Relaxed structures from a DFT study of one Sr atom on free-standing monolayer h-BN with a four-atom hole (one N and its three neighbours) whose 6 rim atoms are replaced by O

They can include metastable forms and reference structures, such as a clean host or a free molecule. Learned potentials proposed many of the starting structures, and made any amorphous part.

A slab (B33N29O6Sr), relaxed in r2SCAN+rVV10:
69
Lattice="14.9964 0 0 -7.4982 12.9873 0 0 0 14" pbc="T T F"
Sr -0.001 0 7.008
N 7.497 0.004 6.998
B 3.727 0.677 7.001
B 6.244 0.723 6.999
B 8.75 0.723 7
B 11.267 0.677 7.004
N 3.682 2.126 6.999
N 11.312 2.127 7.001
N 6.232 2.163 7.001
N 8.762 2.163 7.002
O -1.19 2.266 6.994
O 1.187 2.266 6.993
B 2.449 2.89 6.995
B 4.964 2.867 7.001
B 7.497 2.885 7.003
B 10.029 2.867 7.002
B 12.545 2.89 6.996
B -0.001 2.98 6.991
N -2.493 4.328 6.994
N 2.49 4.328 6.994
N 4.989 4.317 7.002
N 7.497 4.329 7.006
N 10.005 4.317 7.003
N -0.001 4.384 6.988
B 3.747 5.048 6.999
B 11.246 5.048 6.999
B -1.259 5.077 6.99
B 1.257 5.077 6.989
B 6.246 5.051 7.006
B 8.748 5.051 7.006
N -1.254 6.506 6.989
N 1.252 6.505 6.988
N 3.751 6.492 7
N 6.253 6.507 7.009
N 8.741 6.507 7.008
N 11.243 6.492 7
B -2.503 7.214 6.994
B -0.001 7.221 6.988
B 2.501 7.214 6.994
B 5 7.217 7.006
B 9.994 7.217 7.005
B 7.497 7.253 7.01
N -2.492 8.649 6.995
N 2.49 8.649 6.995
N -4.997 8.666 7.007
N -0.001 8.658 6.989
N 4.994 8.666 7.008
N 7.497 8.734 7.012
B -3.731 9.359 7.001
B -1.246 9.377 6.992
B 1.244 9.377 6.992
B 3.729 9.359 7.003
B 6.219 9.42 7.011
B 8.775 9.42 7.01
O -6.132 10.825 7.011
N -3.703 10.795 7.001
N -1.239 10.82 6.993
N 1.237 10.82 6.994
N 3.7 10.795 7.004
O 6.129 10.825 7.012
B -4.919 11.497 7.006
B -2.473 11.538 6.998
B -0.001 11.547 6.995
B 2.471 11.538 7
B 4.917 11.497 7.009
O -4.943 12.884 7.007
O 4.941 12.884 7.01
N -2.506 12.981 6.999
N 2.503 12.981 7.002
